Relaxed structures: BaGa2Ge2

The amount of Cu in BaGa2Ge2 was varied, by putting it in place of one Ge atom in cells of 30, 15 and 10 atoms. In each cell the atoms and the lattice relaxed.

BaGa2Ge2 (P-3m1), relaxed in PBEsol (GPAW):
{"group": "P-3m1", "cell": {"a": 4.303, "c": 7.643}, "sites": [["Ba", "1a", 0, 0, 0], ["Ga", "2d", "1/3", "2/3", 0.3678], ["Ge", "2d", "1/3", "2/3", 0.718]]}

BaGa2Ge2 (P-3m1), relaxed in BLYP (VASP):
{"group": "P-3m1", "cell": {"a": 4.514, "c": 7.878}, "sites": [["Ba", "1a", 0, 0, 0], ["Ga", "2d", "1/3", "2/3", 0.3662], ["Ge", "2d", "1/3", "2/3", 0.7165]]}

Cu substituting for Ge in BaGa2Ge2 (P-3m1), 8.33% Cu, relaxed in r2SCAN (VASP):
{"group": "P31m", "cell": {"a": 7.482, "c": 15.358}, "sites": [["Ba", "3c", 0, 0.3336, 0.5016], ["Ba", "3c", 0, 0.337, 0.0004], ["Cu", "1a", 0, 0, 0.6605], ["Ga", "1a", 0, 0, 0.3175], ["Ga", "1a", 0, 0, 0.8268], ["Ga", "2b", "1/3", "2/3", 0.3179], ["Ga", "2b", "1/3", "2/3", 0.8093], ["Ga", "3c", 0, 0.6669, 0.1842], ["Ga", "3c", 0, 0.6771, 0.6769], ["Ge", "1a", 0, 0, 0.143], ["Ge", "2b", "1/3", "2/3", 0.1431], ["Ge", "2b", "1/3", "2/3", 0.6438], ["Ge", "3c", 0, 0.6662, 0.3589], ["Ge", "3c", 0, 0.6697, 0.8526]]}

Cu substituting for Ge in BaGa2Ge2 (P-3m1), 8.33% Cu, relaxed in PBEsol (GPAW):
{"group": "P31m", "cell": {"a": 7.474, "c": 15.162}, "sites": [["Ba", "3c", 0, 0.6637, 0.999], ["Ba", "3c", 0, 0.6666, 0.4994], ["Cu", "1a", 0, 0, 0.3412], ["Ga", "1a", 0, 0, 0.1735], ["Ga", "1a", 0, 0, 0.6824], ["Ga", "2b", "1/3", "2/3", 0.1896], ["Ga", "2b", "1/3", "2/3", 0.6819], ["Ga", "3c", 0, 0.3222, 0.3231], ["Ga", "3c", 0, 0.333, 0.8167], ["Ge", "1a", 0, 0, 0.8586], ["Ge", "2b", "1/3", "2/3", 0.3582], ["Ge", "2b", "1/3", "2/3", 0.8582], ["Ge", "3c", 0, 0.3311, 0.145], ["Ge", "3c", 0, 0.3339, 0.6397]]}

Cu substituting for Ge in BaGa2Ge2 (P-3m1), 16.7% Cu, relaxed in r2SCAN (VASP):
{"group": "P31m", "cell": {"a": 7.511, "c": 7.619}, "sites": [["Ba", "3c", 0, 0.3376, 0.0041], ["Cu", "1a", 0, 0, 0.3212], ["Ga", "1a", 0, 0, 0.658], ["Ga", "2b", "1/3", "2/3", 0.6223], ["Ga", "3c", 0, 0.6779, 0.3529], ["Ge", "2b", "1/3", "2/3", 0.2894], ["Ge", "3c", 0, 0.6693, 0.7088]]}

Cu substituting for Ge in BaGa2Ge2 (P-3m1), 16.7% Cu, relaxed in PBEsol (GPAW):
{"group": "P31m", "cell": {"a": 7.488, "c": 7.539}, "sites": [["Ba", "3c", 0, 0.6639, 0.9967], ["Cu", "1a", 0, 0, 0.6844], ["Ga", "1a", 0, 0, 0.3467], ["Ga", "2b", "1/3", "2/3", 0.3752], ["Ga", "3c", 0, 0.3215, 0.6474], ["Ge", "2b", "1/3", "2/3", 0.7135], ["Ge", "3c", 0, 0.3317, 0.2865]]}

Cu substituting for Ge in BaGa2Ge2 (P-3m1), 25% Cu, relaxed in r2SCAN (VASP):
10
Lattice="4.314 0 0 -2.157 3.7361 0 0 0 15.2153" pbc="T T T"
Ge 2.157 1.245 2.364
Ga 0 2.491 2.771
Ga 2.157 1.245 5.025
Cu 0 2.491 5.219
Ba 0 0 7.596
Ge 2.157 1.245 9.758
Ga 0 2.491 10.367
Ga 2.157 1.245 12.416
Ge 0 2.491 13.02
Ba 0 0 15.149

Cu substituting for Ge in BaGa2Ge2 (P-3m1), 25% Cu, relaxed in PBEsol (GPAW):
10
Lattice="4.3046 0 0 -2.1523 3.7279 0 0 0 15.0465" pbc="T T T"
Ge 2.152 1.243 2.293
Ga 0 2.485 2.757
Ga 2.152 1.243 4.961
Cu 0 2.485 5.202
Ba 0 0 7.507
Ge 2.152 1.243 9.618
Ga 0 2.485 10.24
Ga 2.152 1.243 12.292
Ge 0 2.485 12.897
Ba 0 0 14.988

Cu substituting for Ge in BaGa2Ge2 (P-3m1), 25% Cu, relaxed in BLYP (VASP):
10
Lattice="4.5403 0 0 -2.2701 3.932 0 0 0 15.4424" pbc="T T T"
Ge 2.27 1.311 2.402
Ga 0 2.621 2.761
Ga 2.27 1.311 5.148
Cu 0 2.621 5.31
Ba 0 0 7.769
Ge 2.27 1.311 9.89
Ga 0 2.621 10.501
Ga 2.27 1.311 12.616
Ge 0 2.621 13.225
Ba 0 0 15.31
